Relaxed surfaces of GdInO3 (P63cm)

Miller indices refer to the conventional cell with roughly a = 6.3 Å, c = 12.3 Å. A slab's termination, or an adsorbate's site, needn't be the most stable one. Unless it was free, the lattice is the bulk crystal's, which may come from another functional.

A (11-20) slab (36 Gd, 36 In and 108 O atoms, net moment 84 μB), relaxed in r2SCAN+rVV10 with the first 60 atoms held:
180
Lattice="10.9756 0 0 0 12.3169 0 0 0 33.682" pbc="T T F"
O 0 1.224 14.027
O 3.503 5.389 14.111
O 7.472 5.389 14.111
In 0 3.316 14.202
In 3.658 3.316 14.2
In 7.318 3.316 14.2
O 3.809 1.224 14.288
O 7.166 1.224 14.288
O 0 5.389 14.38
Gd 1.829 0.428 15.257
Gd 9.146 0.428 15.257
O 1.829 2.997 15.257
O 9.146 2.997 15.257
O 5.488 3.676 15.257
Gd 5.488 6.135 15.257
Gd 1.829 6.587 15.257
Gd 9.146 6.587 15.257
O 1.829 9.155 15.257
O 9.146 9.155 15.257
O 5.488 9.835 15.257
Gd 5.488 12.294 15.257
O 0 11.548 16.133
O 3.809 7.382 16.226
O 7.166 7.382 16.226
In 0 9.474 16.312
In 3.658 9.474 16.313
In 7.318 9.474 16.313
O 3.503 11.548 16.403
O 7.472 11.548 16.403
O 0 7.382 16.487
O 5.488 1.224 17.195
O 1.985 5.389 17.279
O 8.991 5.389 17.279
In 1.83 3.316 17.369
In 5.488 3.316 17.37
In 9.145 3.316 17.369
O 1.679 1.224 17.456
O 9.297 1.224 17.456
O 5.488 5.389 17.549
Gd 3.659 0.428 18.425
Gd 7.317 0.428 18.425
O 3.659 2.997 18.425
O 7.317 2.997 18.425
O 0 3.676 18.425
Gd 0 6.135 18.425
Gd 3.659 6.587 18.425
Gd 7.317 6.587 18.425
O 3.659 9.155 18.425
O 7.317 9.155 18.425
O 0 9.835 18.425
Gd 0 12.294 18.425
O 5.488 11.548 19.302
O 1.679 7.382 19.394
O 9.297 7.382 19.394
In 1.83 9.474 19.482
In 5.488 9.474 19.48
In 9.145 9.474 19.482
O 1.985 11.548 19.571
O 8.991 11.548 19.571
O 5.488 7.382 19.655
O 0 1.393 7.733
O 3.772 1.277 7.92
O 7.203 1.277 7.92
O 3.528 5.296 7.876
O 7.447 5.296 7.876
In 3.656 3.29 8.018
In 7.319 3.29 8.018
In 0 3.407 8.013
O 0 5.407 8.024
Gd 5.488 0.04 8.945
Gd 1.795 0.558 8.977
Gd 9.181 0.558 8.977
Gd 5.488 6.011 9.025
Gd 1.863 6.572 8.971
Gd 9.113 6.572 8.971
O 1.836 8.961 8.954
O 9.139 8.961 8.954
O 5.488 10.03 8.991
O 1.823 3.03 9.051
O 9.152 3.03 9.051
O 5.488 3.601 9.062
O 0 11.578 9.728
In 0 9.439 9.832
In 3.655 9.489 9.845
In 7.321 9.489 9.845
O 3.883 7.344 9.877
O 7.093 7.344 9.877
O 3.425 11.616 10.008
O 7.551 11.616 10.008
O 0 7.283 10.141
O 5.488 1.176 10.872
O 2.013 5.424 10.956
O 8.963 5.424 10.956
O 1.655 1.238 11.128
O 9.321 1.238 11.128
In 1.835 3.349 11.12
In 5.488 3.279 11.134
In 9.14 3.349 11.12
O 5.488 5.367 11.24
O 3.657 9.193 12.031
O 7.319 9.193 12.031
O 0 9.817 12.016
Gd 3.645 0.375 12.086
Gd 7.331 0.375 12.086
O 3.654 2.956 12.109
O 7.322 2.956 12.109
O 0 3.718 12.106
Gd 0 6.176 12.091
Gd 3.667 6.649 12.089
Gd 7.309 6.649 12.089
Gd 0 12.25 12.08
O 5.488 11.556 12.971
O 1.688 7.388 13.064
O 9.288 7.388 13.064
In 1.825 9.472 13.11
In 5.488 9.487 13.108
In 9.15 9.472 13.11
O 1.969 11.545 13.232
O 9.007 11.545 13.232
O 5.488 7.402 13.324
O 0 1.243 20.358
O 3.519 5.386 20.45
O 7.456 5.386 20.45
O 3.8 1.23 20.618
O 7.175 1.23 20.618
In 0 3.329 20.574
In 3.663 3.314 20.572
In 7.313 3.314 20.572
O 0 5.398 20.712
Gd 5.488 0.018 21.591
Gd 1.821 0.491 21.593
Gd 9.154 0.491 21.593
Gd 5.488 6.091 21.602
Gd 1.843 6.533 21.596
Gd 9.132 6.533 21.596
O 1.834 9.115 21.573
O 9.141 9.115 21.573
O 5.488 9.876 21.576
O 1.831 3.035 21.651
O 9.145 3.035 21.651
O 5.488 3.658 21.666
O 0 11.526 22.442
In 0 9.438 22.548
O 3.833 7.397 22.554
O 7.143 7.397 22.554
In 3.653 9.507 22.562
In 7.323 9.507 22.562
O 3.475 11.583 22.727
O 7.5 11.583 22.727
O 0 7.334 22.81
O 5.488 1.124 23.541
O 2.063 5.458 23.674
O 8.912 5.458 23.674
O 1.605 1.186 23.805
O 9.371 1.186 23.805
In 1.833 3.331 23.837
In 5.488 3.281 23.85
In 9.143 3.331 23.837
O 5.488 5.419 23.954
O 3.664 9.188 24.631
O 7.311 9.188 24.631
O 0 9.76 24.62
Gd 3.625 0.413 24.711
Gd 7.351 0.413 24.711
O 3.652 2.803 24.728
O 7.324 2.803 24.728
O 0 3.872 24.691
Gd 0 6.198 24.737
Gd 3.693 6.717 24.705
Gd 7.282 6.717 24.705
Gd 0 12.17 24.657
In 1.832 9.448 25.664
In 9.144 9.448 25.664
In 5.488 9.566 25.67
O 5.488 11.565 25.658
O 1.715 7.435 25.762
O 9.26 7.435 25.762
O 1.959 11.454 25.806
O 9.016 11.454 25.806
O 5.488 7.552 25.949
